Relaxed structures from a DFT study of these cases:
- bulk polar (Pca21) Hf0.5Zr0.5O2; ordered alloy, stress-free
- bulk rock-salt TiN; stress-free
- a shorted capacitor of polar (Pca21) Hf0.5Zr0.5O2 (001) between Ti-ended TiN(111) electrodes; 8 cation planes thick, ordered alloy, rock-salt TiN strained to fit the film, abrupt single-domain model

They can include metastable forms, forms that only their symmetry keeps from distorting, and reference structures, such as a clean host or a free molecule. Many lattices were held, and may come from another functional. Learned potentials proposed many of the starting structures, and made any amorphous part.

A periodic stack of film and electrode (24 Hf, 30 N, 93 O, 40 Ti and 24 Zr atoms), relaxed in r2SCAN+rVV10 with its third lattice vector free:
211
Lattice="5.2453 0 0 0.0046 15.1053 0 -1.9702 5.6564 29.8538" pbc="T T T"
Hf 5.212 9.85 0.003
Zr 2.613 12.512 0.043
O 0.837 1.446 0.705
O 3.494 5.88 0.672
O 0.865 6.519 0.73
O 3.464 0.787 0.809
O 3.518 10.92 0.813
O 0.878 11.473 0.775
O 4.112 3.438 1.036
O 1.478 3.872 1.05
O 4.134 8.496 1.121
O 1.487 13.901 1.102
O 1.495 8.892 1.221
O 4.161 13.551 1.186
Hf 0.217 2.47 2.401
Zr 2.845 4.847 2.395
Hf 0.258 7.523 2.471
Zr 2.863 9.874 2.51
Hf 0.241 12.542 2.468
Zr 2.859 14.903 2.49
O 1.95 1.482 3.182
O 4.609 5.847 3.18
O 1.983 6.516 3.198
O 1.998 11.566 3.223
O 4.597 0.833 3.25
O 4.636 10.88 3.259
O 3.892 3.479 3.642
O 1.253 3.841 3.648
O 3.93 8.494 3.712
O 3.919 13.532 3.735
O 1.264 13.91 3.714
O 1.283 8.878 3.751
Hf -0.093 4.818 4.944
Zr 2.53 2.464 4.953
Zr 2.537 7.5 5.004
Hf -0.083 9.857 5.019
Zr 2.537 12.544 5.019
Hf -0.097 14.892 5
O 0.777 1.46 5.724
O 3.409 5.8 5.686
O 0.773 6.493 5.723
O 3.401 10.838 5.719
O 3.396 15.87 5.706
O 0.784 11.53 5.767
O 4.12 3.447 6.208
O 1.472 3.835 6.204
O 4.112 8.485 6.26
O 1.475 8.867 6.271
O 4.115 13.52 6.279
O 1.467 13.91 6.268
Hf 0.236 2.474 7.497
Zr 2.854 4.816 7.491
Hf 0.244 7.517 7.515
Zr 2.856 9.879 7.537
Hf 0.252 12.562 7.547
Zr 2.868 14.898 7.535
O 4.609 5.842 8.241
O 1.992 6.525 8.228
O 2.002 16.607 8.207
O 4.63 10.869 8.26
O 2.001 11.578 8.26
O 4.622 15.898 8.258
O 3.919 3.461 8.747
O 1.278 3.85 8.744
O 3.927 8.504 8.788
O 1.281 8.881 8.795
O 3.935 13.528 8.824
O 1.291 13.93 8.819
Zr 2.541 2.435 10.037
Hf -0.086 4.818 10.003
Zr 2.541 7.509 10.041
Hf -0.09 9.86 10.049
Zr 2.519 12.579 10.097
Hf -0.118 14.881 10.085
O 0.747 16.597 10.711
O 3.421 5.827 10.764
O 0.784 6.492 10.793
O 3.404 10.852 10.768
O 0.783 11.53 10.803
O 3.415 15.882 10.81
O 4.11 3.473 11.257
O 1.468 3.848 11.273
O 4.122 8.495 11.323
O 1.48 8.867 11.32
O 4.079 13.521 11.386
O 1.43 13.923 11.371
Hf 0.236 2.487 12.512
Zr 2.869 4.803 12.539
Hf 0.261 7.521 12.556
Zr 2.868 9.888 12.574
Hf 0.241 12.545 12.603
Zr 2.859 14.854 12.728
O 1.984 16.643 13.108
O 1.986 6.495 13.339
O -0.605 10.815 13.321
O -0.631 5.863 13.359
O 1.99 11.552 13.357
O -0.644 15.978 13.457
O 3.982 3.46 13.752
O 1.344 3.818 13.814
O 3.971 8.465 13.862
O 1.337 8.886 13.854
O 3.992 13.371 13.929
O 1.202 13.909 13.898
Hf -0.07 4.736 15.03
Zr 2.595 17.335 14.963
Zr 2.514 7.528 15.097
Hf -0.141 9.825 15.101
Zr 2.412 12.681 15.17
Hf -0.367 14.858 15.194
O 1.207 6.12 16.027
O 3.772 11.149 16.012
O 1.069 16.252 15.952
O 3.858 6.144 16.064
O 1.13 11.211 16.059
O 3.874 3.617 16.182
O 1.254 3.581 16.323
O 1.181 8.642 16.34
O 3.856 8.666 16.387
O 3.826 16.263 16.439
O 0.973 13.696 16.474
O 3.692 13.633 16.605
Zr 2.561 4.897 17.32
Hf -0.085 7.251 17.318
Hf -0.192 12.236 17.437
Zr 2.318 15.098 17.354
Hf -0.112 17.6 17.414
Zr 2.483 9.954 17.468
O 0.619 10.372 18.548
O 3.315 11.642 18.636
O 0.638 16.044 18.628
Ti -1.255 4.075 19.889
Ti 1.358 5.622 19.905
Ti -1.28 7.116 19.943
Ti 1.34 8.697 19.935
Ti -1.148 10.135 19.932
Ti 1.453 11.664 19.971
Ti -1.296 13.072 20.045
Ti 1.346 14.681 20.027
Ti -1.151 16.116 19.979
Ti 1.415 17.626 19.955
N 2.253 4.086 21.024
N -0.387 5.604 21.006
N 2.212 7.129 21.006
N -0.377 8.617 21.067
N 2.272 10.136 21.1
N -0.347 11.638 21.13
N 2.241 13.156 21.131
N -0.38 14.621 21.115
N 2.294 16.132 21.09
N -0.334 17.658 21.064
Ti 3.118 5.592 22.229
Ti 0.502 7.12 22.231
Ti 3.13 8.618 22.246
Ti 3.146 17.677 22.233
Ti 0.497 19.194 22.204
Ti 0.485 10.124 22.305
Ti 3.126 11.635 22.335
Ti 0.534 13.141 22.312
Ti 3.151 14.647 22.298
Ti 0.529 16.156 22.305
N 1.365 5.603 23.467
N -1.258 7.112 23.479
N 1.379 8.618 23.499
N -1.232 10.116 23.525
N 1.387 11.626 23.543
N -1.24 13.132 23.55
N 1.39 14.64 23.536
N -1.223 16.158 23.505
N 1.396 17.682 23.468
N -1.241 19.198 23.463
Ti -0.375 5.601 24.702
Ti 2.253 7.104 24.726
Ti 2.262 16.157 24.741
Ti -0.362 17.698 24.709
Ti 2.243 19.197 24.685
Ti -0.37 8.602 24.763
Ti 2.26 10.115 24.774
Ti -0.352 11.632 24.792
Ti 2.264 13.141 24.817
Ti -0.356 14.638 24.775
N 3.097 5.603 25.914
N 0.482 7.102 25.925
N 3.154 8.617 25.947
N 0.542 16.182 25.898
N 3.165 17.68 25.86
N 0.497 19.194 25.88
N 0.534 10.095 26.003
N 3.12 11.64 25.984
N 0.508 13.141 25.986
N 3.128 14.645 25.985
Ti 1.291 5.59 27.039
Ti 1.432 8.551 27.047
Ti -1.219 10.141 27.047
Ti -1.188 16.177 26.986
Ti 1.44 17.688 26.958
Ti -1.258 19.202 26.987
Ti -1.302 7.11 27.065
Ti 1.388 11.612 27.108
Ti -1.211 13.132 27.137
Ti 1.347 14.678 27.112
O -0.284 17.718 28.148
O 2.338 16.274 28.18
O -0.533 5.539 28.312
O 2.241 6.961 28.316
O -0.514 14.739 28.433
O 2.14 19.214 28.377
Zr 0.601 8.073 29.783
Hf 3.222 10.571 29.815
Zr 0.577 13.157 29.799
Hf 3.133 20.643 29.754

A periodic stack of film and electrode (24 Hf, 30 N, 93 O, 40 Ti and 24 Zr atoms), relaxed in r2SCAN+rVV10 with its third lattice vector free:
211
Lattice="5.2453 0 0 0.0046 15.1053 0 0.8226 -0.3696 29.8657" pbc="T T T"
Hf 0.03 0.007 0.005
O 1.003 6.611 0.713
O 3.691 11.046 0.681
O 3.668 1.033 0.772
O 1.021 1.598 0.761
O 3.631 5.983 0.852
O 1.053 11.631 0.933
O 4.312 8.644 1.016
O 1.668 9.028 1.023
O 1.568 4.037 1.101
O 4.207 13.658 1.112
O 1.574 14.095 1.094
O 4.226 3.619 1.203
Zr 2.955 -0.018 2.437
Hf 0.336 7.659 2.391
Zr 2.944 10.092 2.383
Hf 0.339 2.644 2.458
Zr 2.959 4.975 2.496
Hf 0.341 12.75 2.477
O 4.72 0.991 3.242
O 2.097 1.654 3.218
O 2.065 6.674 3.199
O 4.684 11.104 3.234
O 4.705 6.053 3.273
O 2.077 11.708 3.277
O 3.981 8.715 3.629
O 1.338 9.043 3.635
O 4.023 3.642 3.743
O 1.362 4.003 3.709
O 4.006 13.742 3.711
O 1.38 14.099 3.709
Zr 2.651 7.683 4.937
Hf 5.267 10.047 4.939
Hf 5.257 -0.033 4.995
Zr 2.642 2.635 5.006
Hf 5.263 5.003 4.999
Zr 2.65 12.717 5.004
O 3.515 0.951 5.734
O 3.519 6.003 5.723
O 3.539 11.038 5.732
O 0.881 1.633 5.754
O 0.911 6.664 5.753
O 0.895 11.696 5.763
O 1.583 4.01 6.25
O 4.247 8.676 6.212
O 1.605 9.049 6.213
O 4.226 3.639 6.263
O 4.234 13.705 6.268
O 1.584 14.083 6.257
Zr 2.965 -0.034 7.531
Hf 0.342 2.658 7.527
Zr 2.962 5.013 7.514
Hf 0.362 7.707 7.487
Zr 2.977 10.055 7.498
Hf 0.36 12.728 7.526
O 2.101 1.67 8.239
O 2.114 11.744 8.25
O 4.711 0.987 8.29
O 4.723 6.045 8.263
O 2.086 6.702 8.27
O 4.731 11.059 8.28
O 4.025 3.659 8.773
O 1.386 4.025 8.775
O 4.037 8.69 8.775
O 1.393 9.064 8.779
O 4.037 13.715 8.809
O 1.392 14.097 8.801
Zr 2.656 2.624 10.05
Hf 5.278 5.019 10.016
Zr 2.659 7.701 10.039
Hf 5.272 10.035 10.039
Hf 5.243 -0.042 10.069
Zr 2.646 12.735 10.069
O 0.86 1.657 10.752
O 3.546 6.03 10.784
O 3.539 11.035 10.801
O 0.904 11.701 10.787
O 3.535 0.978 10.857
O 0.927 6.662 10.852
O 4.229 3.672 11.26
O 1.586 4.021 11.298
O 4.259 8.674 11.338
O 1.613 9.052 11.336
O 1.569 14.087 11.332
O 4.209 13.711 11.363
Hf 5.576 2.685 12.525
Zr 2.976 5.018 12.545
Hf 0.408 7.713 12.592
Zr 3.021 10.046 12.596
Hf 0.362 12.71 12.568
Zr 2.941 -0.072 12.695
O 2.022 1.676 13.165
O 2.123 11.73 13.334
O 4.736 6.064 13.384
O 2.101 6.668 13.42
O 4.776 11.005 13.366
O 4.602 1.138 13.551
O 4.07 3.68 13.736
O 1.449 3.984 13.826
O 1.311 14.094 13.832
O 4.126 8.642 13.896
O 1.502 9.07 13.9
O 4.111 13.583 13.876
Zr 2.738 2.436 14.954
Hf 5.335 4.958 15.041
Hf 5.281 9.989 15.133
Zr 2.578 12.843 15.107
Hf 4.971 -0.063 15.178
Zr 2.686 7.7 15.18
O 1.131 1.335 15.977
O 3.97 11.352 16.034
O 4.064 3.822 16.14
O 1.397 6.259 16.09
O 4.032 6.338 16.129
O 1.325 11.369 16.08
O 1.458 3.728 16.35
O 1.132 13.841 16.32
O 1.376 8.833 16.434
O 4.046 8.846 16.419
O 3.897 1.358 16.469
O 3.864 13.815 16.587
Zr 2.385 0.131 17.234
Hf 5.283 2.714 17.427
Zr 2.733 5.053 17.435
Hf 5.37 7.424 17.388
Hf 5.264 12.404 17.424
Zr 2.724 10.155 17.533
O 1.015 1.385 18.699
O 3.568 3.065 18.672
O 0.94 10.81 18.67
O 3.588 12.063 18.69
O 0.91 13.651 18.85
O 3.485 0.049 18.954
Ti 4.404 4.596 19.937
Ti 1.864 3.093 19.987
Ti 1.757 6.143 19.98
Ti 1.709 9.186 20.05
Ti 4.426 10.61 20.009
Ti 1.727 0.043 20.146
Ti 4.36 1.574 20.079
Ti 4.354 7.61 20.062
Ti 1.825 12.141 20.065
Ti 4.379 13.65 20.111
N 5.289 3.082 21.124
N 2.649 4.606 21.129
N 5.262 6.115 21.097
N 2.602 7.641 21.094
N 5.239 0.061 21.211
N 2.639 1.577 21.181
N 5.236 9.122 21.154
N 2.657 10.631 21.183
N 5.282 12.145 21.172
N 2.639 13.656 21.222
Ti 3.506 3.104 22.343
Ti 0.865 4.606 22.296
Ti 3.504 6.102 22.305
Ti 0.903 7.614 22.318
Ti 3.512 9.125 22.329
Ti 3.533 0.068 22.376
Ti 0.906 1.582 22.364
Ti 0.866 10.638 22.362
Ti 3.511 12.149 22.383
Ti 0.909 13.656 22.394
N 1.772 0.074 23.612
N 4.388 1.596 23.592
N 1.766 3.102 23.578
N 4.389 4.607 23.565
N 1.763 6.106 23.561
N 4.387 7.615 23.57
N 1.769 9.128 23.579
N 4.393 10.632 23.598
N 1.768 12.14 23.612
N 4.397 13.654 23.617
Ti 5.249 0.074 24.847
Ti 5.27 3.088 24.805
Ti 2.657 4.61 24.798
Ti 5.263 6.11 24.779
Ti 2.638 7.613 24.819
Ti 5.268 9.121 24.829
Ti 2.66 10.632 24.802
Ti 2.637 13.663 24.849
Ti 2.635 1.58 24.852
Ti 5.291 12.14 24.852
N 0.913 1.57 26.031
N 3.495 3.092 26.008
N 0.867 4.613 26.015
N 3.498 6.114 25.981
N 0.93 7.632 26.003
N 3.552 9.107 26.019
N 0.888 10.631 26.007
N 3.503 12.138 26.04
N 0.894 13.655 26.046
N 3.545 0.081 26.072
Ti 1.799 0.024 27.096
Ti 4.438 1.659 27.118
Ti 1.717 6.154 27.126
Ti 4.462 7.531 27.085
Ti 1.835 9.208 27.103
Ti 4.415 13.656 27.142
Ti 1.683 3.095 27.151
Ti 4.311 4.624 27.157
Ti 4.322 10.604 27.169
Ti 1.732 12.096 27.186
O 5.161 3.174 28.447
O 5.285 6.064 28.37
O 2.624 10.648 28.427
Zr 3.485 2.238 29.838
Hf 0.832 4.65 29.818
Zr 3.548 7.176 29.823
Hf 0.955 9.758 29.83
Zr 3.472 12.266 29.796
